Relaxed crystal structures

Ce2Rh2O7 (Fd-3m), relaxed in r2SCAN:
{"group": "Fd-3m", "origin": 2, "cell": {"a": 10.26}, "sites": [["Ce", "16c", 0, 0, 0], ["Rh", "16d", 0.5, 0.5, 0.5], ["O", "8a", 0.125, 0.125, 0.125], ["O", "48f", 0.4063, 0.125, 0.125]]}

Cd2Ta2O7 (Fd-3m), relaxed in r2SCAN+U:
{"group": "Fd-3m", "origin": 2, "cell": {"a": 10.391}, "sites": [["Cd", "16c", 0, 0, 0], ["Ta", "16d", 0.5, 0.5, 0.5], ["O", "8a", 0.125, 0.125, 0.125], ["O", "48f", 0.4321, 0.125, 0.125]]}

Pt2In2O7 (Fd-3m), relaxed in r2SCAN+U:
{"group": "Fd-3m", "origin": 2, "cell": {"a": 9.993}, "sites": [["In", "16c", 0, 0, 0], ["Pt", "16d", 0.5, 0.5, 0.5], ["O", "8a", 0.125, 0.125, 0.125], ["O", "48f", 0.4074, 0.125, 0.125]]}

Lu2Sn2O7 (Fd-3m), relaxed in r2SCAN+U:
{"group": "Fd-3m", "origin": 2, "cell": {"a": 10.3}, "sites": [["Lu", "16c", 0, 0, 0], ["Sn", "16d", 0.5, 0.5, 0.5], ["O", "8a", 0.125, 0.125, 0.125], ["O", "48f", 0.4098, 0.125, 0.125]]}

Sr2Sb2O7 (Fd-3m), relaxed in r2SCAN:
{"group": "Fd-3m", "origin": 2, "cell": {"a": 10.596}, "sites": [["Sr", "16c", 0, 0, 0], ["Sb", "16d", 0.5, 0.5, 0.5], ["O", "8a", 0.125, 0.125, 0.125], ["O", "48f", 0.4317, 0.125, 0.125]]}
